Relaxed structures from a DFT study of Hf(NH)I4 adsorbed on Hf/N-terminated HfN(100)

They can include metastable forms and reference structures, such as a clean host or a free molecule. Learned potentials proposed many of the starting structures, and made any amorphous part.

A slab (HHf41I4N41), relaxed in rev-vdW-DF2 with the first 40 atoms held:
87
Lattice="10.1277 0 0 0 10.1277 0 0 0 25" pbc="T T F"
N 0.01 0 6
Hf 5.074 0 6
N 3.048 1.013 6
Hf 8.112 1.013 6
Hf 1.023 2.026 6
N 6.087 2.026 6
Hf 4.061 3.038 6
N 9.125 3.038 6
N 2.035 4.051 6
Hf 7.099 4.051 6
Hf 0.01 5.064 6
N 5.074 5.064 6
Hf 3.048 6.077 6
N 8.112 6.077 6
N 1.023 7.089 6
Hf 6.087 7.089 6
N 4.061 8.102 6
Hf 9.125 8.102 6
Hf 2.035 9.115 6
N 7.099 9.115 6
Hf 0.01 0 8.265
N 5.074 0 8.265
Hf 3.048 1.013 8.265
N 8.112 1.013 8.265
N 1.023 2.026 8.265
Hf 6.087 2.026 8.265
N 4.061 3.038 8.265
Hf 9.125 3.038 8.265
Hf 2.035 4.051 8.265
N 7.099 4.051 8.265
N 0.01 5.064 8.265
Hf 5.074 5.064 8.265
N 3.048 6.077 8.265
Hf 8.112 6.077 8.265
Hf 1.023 7.089 8.265
N 6.087 7.089 8.265
Hf 4.061 8.102 8.265
N 9.125 8.102 8.265
N 2.035 9.115 8.265
Hf 7.099 9.115 8.265
Hf 5.061 0.014 10.511
Hf 8.15 1.032 10.518
Hf 4.026 3.028 10.519
Hf 7.119 4.034 10.52
Hf 0.015 5.02 10.518
Hf 3.038 6.066 10.51
Hf 6.086 7.088 10.513
Hf 9.136 8.114 10.508
Hf 2.025 9.154 10.518
N 0.011 0 10.566
N 3.046 1.017 10.578
N 6.086 2.025 10.576
N 9.121 3.037 10.572
N 2.033 4.053 10.565
N 5.073 5.055 10.572
N 8.12 6.073 10.566
N 1.023 7.087 10.579
N 4.053 8.106 10.57
N 7.101 9.125 10.572
Hf 1.017 2.029 10.677
Hf 6.072 2.02 12.716
Hf 5.073 5.074 12.71
N 3.061 6.118 12.748
Hf 8.101 6.084 12.699
Hf 1.025 7.091 12.715
Hf 4.068 8.11 12.711
N 9.11 8.064 12.746
Hf 7.1 9.108 12.707
N 8.084 1 12.766
N 4.081 3.048 12.78
Hf 2.065 4.085 12.827
N 7.075 4.059 12.818
N 10.126 5.091 12.766
N 6.086 7.091 12.846
N 2.047 9.095 12.781
Hf 0.002 10.085 12.83
N 5.107 10.118 12.756
Hf 3.074 0.999 12.854
Hf 9.092 3.052 12.975
N 1.017 2.028 13.072
N 9.207 2.998 15.049
Hf 0.825 2.124 15.404
I 3.599 0.723 15.718
I 2.348 4.619 15.678
I 9.848 9.546 15.68
H 8.554 3.308 15.772
I 0.592 2.247 18.196

A slab (HHf41I4N41), relaxed in rev-vdW-DF2 with the first 40 atoms held:
87
Lattice="10.1277 0 0 0 10.1277 0 0 0 25" pbc="T T F"
N 0.01 0 6
Hf 5.074 0 6
N 3.048 1.013 6
Hf 8.112 1.013 6
Hf 1.023 2.026 6
N 6.087 2.026 6
Hf 4.061 3.038 6
N 9.125 3.038 6
N 2.035 4.051 6
Hf 7.099 4.051 6
Hf 0.01 5.064 6
N 5.074 5.064 6
Hf 3.048 6.077 6
N 8.112 6.077 6
N 1.023 7.089 6
Hf 6.087 7.089 6
N 4.061 8.102 6
Hf 9.125 8.102 6
Hf 2.035 9.115 6
N 7.099 9.115 6
Hf 0.01 0 8.265
N 5.074 0 8.265
Hf 3.048 1.013 8.265
N 8.112 1.013 8.265
N 1.023 2.026 8.265
Hf 6.087 2.026 8.265
N 4.061 3.038 8.265
Hf 9.125 3.038 8.265
Hf 2.035 4.051 8.265
N 7.099 4.051 8.265
N 0.01 5.064 8.265
Hf 5.074 5.064 8.265
N 3.048 6.077 8.265
Hf 8.112 6.077 8.265
Hf 1.023 7.089 8.265
N 6.087 7.089 8.265
Hf 4.061 8.102 8.265
N 9.125 8.102 8.265
N 2.035 9.115 8.265
Hf 7.099 9.115 8.265
Hf 8.08 0.986 10.519
Hf 1.025 2.006 10.525
Hf 4.061 3.011 10.517
Hf 7.085 4.028 10.495
Hf 0.033 5.07 10.508
Hf 3.062 6.098 10.53
Hf 6.083 7.13 10.499
Hf 9.11 8.137 10.506
Hf 2.052 9.129 10.534
N 0.007 0.006 10.603
Hf 5.071 0.015 10.621
N 3.039 1.014 10.582
N 6.083 2.022 10.575
N 9.123 3.034 10.569
N 2.046 4.045 10.556
N 5.076 5.069 10.566
N 8.115 6.075 10.557
N 1.02 7.109 10.573
N 4.07 8.108 10.617
N 7.086 9.116 10.65
N 8.11 1.047 12.714
Hf 9.139 3.057 12.706
Hf 2.02 4.074 12.698
N 7.12 4.096 12.722
Hf 5.077 5.051 12.699
Hf 8.137 6.064 12.677
N 6.146 6.981 12.665
Hf 1.034 7.085 12.71
N 9.13 8.062 12.717
Hf 2.997 1.054 12.836
N 0.978 2.034 12.789
Hf 6.123 2.069 12.838
N 4.046 3.073 12.765
N 2.027 9.1 12.8
Hf 10.076 10.123 12.827
N 5.023 0.095 12.887
N 0.012 5.073 12.853
N 3.07 6.093 12.857
Hf 4.111 8.108 12.914
Hf 7.056 9.086 13.031
N 5.385 8.405 14.683
Hf 5.196 0.187 15.301
H 5.689 7.632 15.285
I 8.762 9.616 15.538
I 2.566 1.128 15.744
I 6.411 2.846 15.683
I 5.493 9.644 17.973
